Relaxed structures from a DFT study of F at the Σ5 (310)[001] symmetric tilt grain boundary in bcc Mo

They can include metastable forms and reference structures, such as a clean host or a free molecule. Learned potentials proposed many of the starting structures, and made any amorphous part.

A bicrystal and its third vector (FMo130), relaxed in r2SCAN:
131
Lattice="7.8769 4.9818 0.0085 -7.8769 4.9818 -0.0085 0.0285 -0.0001 26.4662" pbc="T T T"
Mo 1.576 4.444 0.001
Mo 4.724 4.441 0.011
Mo -0.004 9.428 0.006
Mo -1.993 1.499 1.182
Mo 1.16 1.501 1.194
Mo -3.569 6.484 1.194
Mo -0.42 6.48 1.193
Mo 2.732 6.483 1.193
Mo -3.471 3.498 2.105
Mo -0.32 3.497 2.106
Mo 2.832 3.499 2.115
Mo -1.894 8.48 2.115
Mo 1.256 8.48 2.111
Mo -0.333 0.488 3.107
Mo -5.06 5.469 3.104
Mo -1.909 5.468 3.114
Mo 1.242 5.469 3.112
Mo 4.393 5.469 3.113
Mo -1.901 2.495 4.106
Mo 1.251 2.496 4.117
Mo -3.476 7.478 4.117
Mo -0.323 7.478 4.114
Mo 2.826 7.479 4.12
Mo -6.626 4.48 5.092
Mo -3.476 4.481 5.093
Mo -0.325 4.484 5.093
Mo 2.826 4.482 5.101
Mo 5.976 4.483 5.112
Mo -0.326 1.494 6.093
Mo -5.051 6.472 6.085
Mo -1.9 6.475 6.094
Mo 1.251 6.471 6.096
Mo 4.401 6.473 6.095
Mo -5.054 3.489 7.105
Mo -1.905 3.495 7.091
Mo 1.25 3.49 7.106
Mo 4.4 3.491 7.112
Mo -0.325 8.468 7.099
Mo -6.624 5.474 8.079
Mo -3.476 5.482 8.094
Mo -0.325 5.476 8.099
Mo 2.824 5.479 8.099
Mo 5.979 5.483 8.097
Mo -3.47 2.485 9.072
Mo -0.316 2.482 9.084
Mo 2.824 2.482 9.08
Mo -1.899 7.465 9.079
Mo 1.254 7.467 9.082
Mo -5.065 4.497 10.106
Mo -1.895 4.487 10.08
Mo 1.251 4.496 10.086
Mo 4.4 4.488 10.097
Mo -0.342 9.464 10.082
Mo 1.242 1.466 11.014
Mo -1.901 1.484 11.068
Mo -3.45 6.448 11.071
Mo -0.312 6.474 11.083
Mo 2.822 6.472 11.09
Mo -3.542 3.477 12.012
Mo -0.427 3.527 12.014
Mo 2.809 3.529 11.987
Mo -1.997 8.428 12.032
Mo 1.15 8.434 12.041
Mo -0.27 0.472 13.092
F 1.603 1.508 13.236
Mo 1.604 5.492 13.234
Mo 4.7 5.568 13.212
Mo -1.493 5.567 13.255
Mo -4.401 5.454 13.357
Mo -2.672 3.446 14.427
Mo 3.635 3.527 14.444
Mo 2.059 8.434 14.426
Mo -1.127 8.459 14.447
Mo 0.4 3.53 14.472
Mo -1.219 1.466 15.388
Mo -2.767 6.466 15.39
Mo 0.386 6.472 15.378
Mo 3.521 6.474 15.385
Mo 1.967 1.466 15.454
Mo -4.327 4.483 16.377
Mo -1.191 4.488 16.362
Mo 1.957 4.496 16.373
Mo 5.104 4.487 16.388
Mo 0.396 9.478 16.354
Mo -2.769 2.484 17.38
Mo 0.384 2.482 17.379
Mo 3.524 2.482 17.374
Mo -1.198 7.466 17.386
Mo 1.954 7.467 17.385
Mo -5.921 5.475 18.371
Mo -2.77 5.483 18.371
Mo 0.385 5.479 18.368
Mo 3.533 5.477 18.369
Mo 6.685 5.482 18.374
Mo -4.343 3.486 19.359
Mo -1.192 3.491 19.355
Mo 1.959 3.49 19.362
Mo 5.114 3.495 19.376
Mo 0.385 8.471 19.354
Mo 0.383 1.491 20.365
Mo -4.342 6.476 20.357
Mo -1.192 6.473 20.373
Mo 1.958 6.472 20.372
Mo 5.109 6.475 20.373
Mo -5.919 4.481 21.358
Mo -2.767 4.483 21.355
Mo 0.383 4.482 21.357
Mo 3.534 4.484 21.366
Mo 6.684 4.481 21.374
Mo -1.193 2.496 22.342
Mo 0.382 7.479 22.348
Mo 1.958 2.496 22.35
Mo -2.768 7.477 22.353
Mo 3.532 7.478 22.353
Mo 0.392 0.487 23.355
Mo -4.335 5.47 23.352
Mo -1.184 5.469 23.354
Mo 1.967 5.469 23.355
Mo 5.118 5.468 23.354
Mo -2.774 3.498 24.344
Mo 0.376 3.499 24.344
Mo 3.529 3.497 24.353
Mo -1.197 8.48 24.354
Mo 1.953 8.48 24.356
Mo -1.099 1.502 25.265
Mo 2.049 1.501 25.273
Mo -2.675 6.481 25.277
Mo 0.477 6.483 25.274
Mo 3.629 6.48 25.275
Mo -4.693 4.446 26.453
Mo -1.544 4.441 26.457

A bicrystal and its third vector (FMo52), relaxed in r2SCAN:
53
Lattice="6.3015 0 0.0067 -1.5754 4.9818 0.0021 0.0279 0.0198 26.56" pbc="T T T"
Mo 1.152 1.498 1.194
Mo 4.303 1.498 1.188
Mo -0.323 3.496 2.107
Mo 2.829 3.497 2.117
Mo 2.811 0.487 3.112
Mo 5.962 0.485 3.116
Mo 1.245 2.497 4.119
Mo 4.395 2.493 4.114
Mo -0.33 4.482 5.092
Mo 2.821 4.482 5.105
Mo -0.331 1.496 6.093
Mo 2.82 1.49 6.093
Mo 1.24 3.492 7.114
Mo 4.388 3.493 7.101
Mo 1.244 0.494 8.082
Mo 4.394 0.499 8.095
Mo -0.32 2.484 9.085
Mo 2.824 2.484 9.075
Mo 1.235 4.495 10.12
Mo 4.396 4.485 10.1
Mo 1.236 1.457 11.014
Mo 4.417 1.486 11.064
Mo 2.798 3.497 12.005
Mo -0.465 3.519 12.056
Mo -0.149 0.528 13.217
F 1.7 1.706 13.203
Mo 3.442 0.456 13.384
Mo 0.387 3.564 14.545
Mo 3.626 3.515 14.551
Mo 1.966 1.513 15.514
Mo 5.108 1.518 15.499
Mo -1.19 4.534 16.43
Mo 1.963 4.527 16.474
Mo 0.379 2.523 17.474
Mo 3.527 2.524 17.473
Mo 1.959 0.54 18.472
Mo 5.108 0.537 18.468
Mo 1.963 3.528 19.458
Mo 5.113 3.537 19.455
Mo 0.381 1.534 20.463
Mo 3.533 1.531 20.46
Mo 0.382 4.524 21.451
Mo 3.533 4.519 21.46
Mo 1.958 2.535 22.444
Mo 5.108 2.534 22.444
Mo 0.392 0.525 23.45
Mo 3.541 0.526 23.445
Mo 0.376 3.536 24.437
Mo 3.525 3.535 24.448
Mo 2.05 1.536 25.368
Mo 5.2 1.542 25.37
Mo 1.601 4.453 26.559
Mo 4.752 4.463 26.565
